Relaxed structures from a DFT study of SiH2 adsorbed on Co/Si-terminated CoSi(100) precovered with 12.8 Si per nm²

They can include metastable forms and reference structures, such as a clean host or a free molecule. Learned potentials proposed many of the starting structures, and made any amorphous part.

A slab (Co48H2Si64), relaxed in rev-vdW-DF2 with the first 48 atoms held:
114
Lattice="12.4992 0 0 -3.1248 9.3744 0 0 0 25" pbc="T T F"
Co 0 2.219 6
Co 6.25 2.219 6
Co 3.125 5.344 6
Co 9.374 5.344 6
Co 0 8.469 6
Co 6.25 8.469 6
Si 0.983 0 6.055
Si 7.232 0 6.055
Si 4.107 3.125 6.055
Si 10.357 3.125 6.055
Si 0.983 6.25 6.055
Si 7.232 6.25 6.055
Si 4.687 0.58 6.874
Si 10.937 0.58 6.874
Co 2.468 1.562 6.929
Co 8.718 1.562 6.929
Si 1.562 3.704 6.874
Si 7.812 3.704 6.874
Co -0.657 4.687 6.929
Co 5.593 4.687 6.929
Si -1.562 6.829 6.874
Si 4.687 6.829 6.874
Co 2.468 7.812 6.929
Co 8.718 7.812 6.929
Co 4.687 2.468 8.21
Co 10.937 2.468 8.21
Co 1.562 5.593 8.21
Co 7.812 5.593 8.21
Co -1.562 8.718 8.21
Co 4.687 8.718 8.21
Si 0.58 1.562 8.264
Si 6.829 1.562 8.264
Si 3.704 4.687 8.264
Si 9.954 4.687 8.264
Si 0.58 7.812 8.264
Si 6.829 7.812 8.264
Co 5.344 0 9.139
Co 11.594 0 9.139
Si 3.125 0.983 9.084
Si 9.374 0.983 9.084
Co 2.219 3.125 9.139
Co 8.469 3.125 9.139
Si 0 4.107 9.084
Si 6.25 4.107 9.084
Co -0.906 6.25 9.139
Co 5.344 6.25 9.139
Si 3.125 7.232 9.084
Si 9.374 7.232 9.084
Co 0.028 2.212 10.408
Co 6.234 2.234 10.432
Si 10.359 3.134 10.45
Co 3.162 5.34 10.42
Co 9.355 5.351 10.429
Co -0.007 8.481 10.427
Co 6.276 8.454 10.417
Si 7.237 0.004 10.459
Si 4.107 3.126 10.532
Si 7.224 6.239 10.527
Si 0.993 6.263 10.452
Si -2.142 9.367 10.512
Si 4.678 0.566 11.316
Si 10.959 0.565 11.275
Co 8.707 1.564 11.295
Si 1.59 3.698 11.271
Si 7.79 3.689 11.318
Co -0.657 4.697 11.285
Si -1.576 6.812 11.302
Si 4.719 6.816 11.297
Co 2.474 7.819 11.299
Co 2.464 1.551 11.41
Co 8.711 7.801 11.405
Co 5.569 4.691 11.467
Co 10.962 2.467 12.523
Co 1.606 5.598 12.535
Co 4.726 8.707 12.552
Co 4.687 2.374 12.71
Co 7.819 5.503 12.696
Co -1.548 8.623 12.67
Si 6.859 1.53 12.782
Si 0.576 1.552 12.783
Si 9.988 4.648 12.77
Si 3.711 4.682 12.845
Si 0.62 7.777 12.776
Si 6.835 7.787 12.806
Si 9.439 0.912 13.38
Si 0.051 4.045 13.365
Si 3.202 7.172 13.402
Co 8.531 3.011 13.522
Co 2.169 3.103 13.536
Co -0.846 6.14 13.514
Co 2.282 9.264 13.54
Co 11.587 -0.001 13.559
Si 3.164 0.896 13.641
Si 9.432 7.153 13.618
Si 6.307 4.02 13.692
Co 5.34 6.268 13.78
Si -1.377 8.981 15.038
Si 4.938 2.679 15.104
Si 8.033 5.9 15.055
Si 8.429 1.709 15.531
Si 0.78 3.098 15.548
Si 9.228 3.933 15.542
Si -0.994 4.838 15.511
Si 2.094 7.921 15.504
Si 10.267 0.051 15.566
Si 6.17 0.732 15.585
Si -0.076 0.886 15.624
Si 2.972 3.869 15.579
Si 3.781 6.077 15.634
Si -0.178 7.045 15.566
Si 6.31 7.234 15.777
Si 5.03 6.541 17.578
H 5.542 5.338 18.306
H 4.47 7.558 18.517

A slab (Co48H2Si64), relaxed in rev-vdW-DF2 with the first 48 atoms held:
114
Lattice="12.4992 0 0 -3.1248 9.3744 0 0 0 25" pbc="T T F"
Co 0 2.219 6
Co 6.25 2.219 6
Co 3.125 5.344 6
Co 9.374 5.344 6
Co 0 8.469 6
Co 6.25 8.469 6
Si 0.983 0 6.055
Si 7.232 0 6.055
Si 4.107 3.125 6.055
Si 10.357 3.125 6.055
Si 0.983 6.25 6.055
Si 7.232 6.25 6.055
Si 4.687 0.58 6.874
Si 10.937 0.58 6.874
Co 2.468 1.562 6.929
Co 8.718 1.562 6.929
Si 1.562 3.704 6.874
Si 7.812 3.704 6.874
Co -0.657 4.687 6.929
Co 5.593 4.687 6.929
Si -1.562 6.829 6.874
Si 4.687 6.829 6.874
Co 2.468 7.812 6.929
Co 8.718 7.812 6.929
Co 4.687 2.468 8.21
Co 10.937 2.468 8.21
Co 1.562 5.593 8.21
Co 7.812 5.593 8.21
Co -1.562 8.718 8.21
Co 4.687 8.718 8.21
Si 0.58 1.562 8.264
Si 6.829 1.562 8.264
Si 3.704 4.687 8.264
Si 9.954 4.687 8.264
Si 0.58 7.812 8.264
Si 6.829 7.812 8.264
Co 5.344 0 9.139
Co 11.594 0 9.139
Si 3.125 0.983 9.084
Si 9.374 0.983 9.084
Co 2.219 3.125 9.139
Co 8.469 3.125 9.139
Si 0 4.107 9.084
Si 6.25 4.107 9.084
Co -0.906 6.25 9.139
Co 5.344 6.25 9.139
Si 3.125 7.232 9.084
Si 9.374 7.232 9.084
Co 0.037 2.218 10.411
Co 6.228 2.226 10.43
Si 10.365 3.131 10.447
Co 3.151 5.341 10.423
Co 9.366 5.351 10.421
Co 0.002 8.482 10.427
Co 6.275 8.464 10.414
Si 0.989 0 10.505
Si 7.232 0.006 10.46
Si 4.101 3.119 10.528
Si 7.228 6.247 10.512
Si 0.99 6.269 10.469
Si 4.671 0.563 11.328
Si 10.975 0.56 11.277
Co 8.713 1.56 11.287
Si 1.594 3.706 11.287
Si 7.791 3.688 11.294
Co -0.649 4.692 11.298
Si -1.569 6.81 11.301
Si 4.712 6.823 11.289
Co 2.464 7.829 11.314
Co 2.458 1.563 11.429
Co 5.575 4.682 11.426
Co 8.701 7.807 11.408
Co 10.98 2.45 12.518
Co 4.727 8.722 12.549
Co 1.6 5.607 12.566
Co -1.537 8.633 12.629
Co 4.672 2.374 12.704
Co 7.824 5.511 12.658
Si 6.853 1.534 12.786
Si 0.586 1.581 12.777
Si 9.991 4.644 12.755
Si 3.711 4.684 12.82
Si 6.848 7.826 12.805
Si 0.624 7.777 12.864
Si 9.451 0.925 13.371
Si 0.052 4.054 13.393
Si 3.177 7.183 13.408
Co 8.53 3.021 13.46
Co -0.87 6.143 13.524
Co 2.195 3.136 13.634
Si 6.316 4.028 13.629
Co 5.353 6.267 13.6
Si 9.428 7.13 13.592
Co 2.276 9.293 13.583
Co 11.642 0.019 13.67
Si 3.147 0.864 13.669
Si -1.733 9.057 14.944
Si 8.011 5.876 15.023
Si 4.894 2.771 15.053
Si 8.477 1.748 15.502
Si 9.207 3.925 15.476
Si -1.081 4.736 15.513
Si 10.203 0.017 15.575
Si 6.276 0.955 15.553
Si 0.823 3.206 15.614
Si 4.067 6.258 15.582
Si 3.043 4.052 15.667
Si -0.878 7.016 15.668
Si 6.213 7.14 15.697
Si 2.543 8.142 15.651
Si -0.209 1.046 15.817
Si 0.842 7.567 17.111
H 0.46 8.768 17.921
H 1.297 6.464 18.02
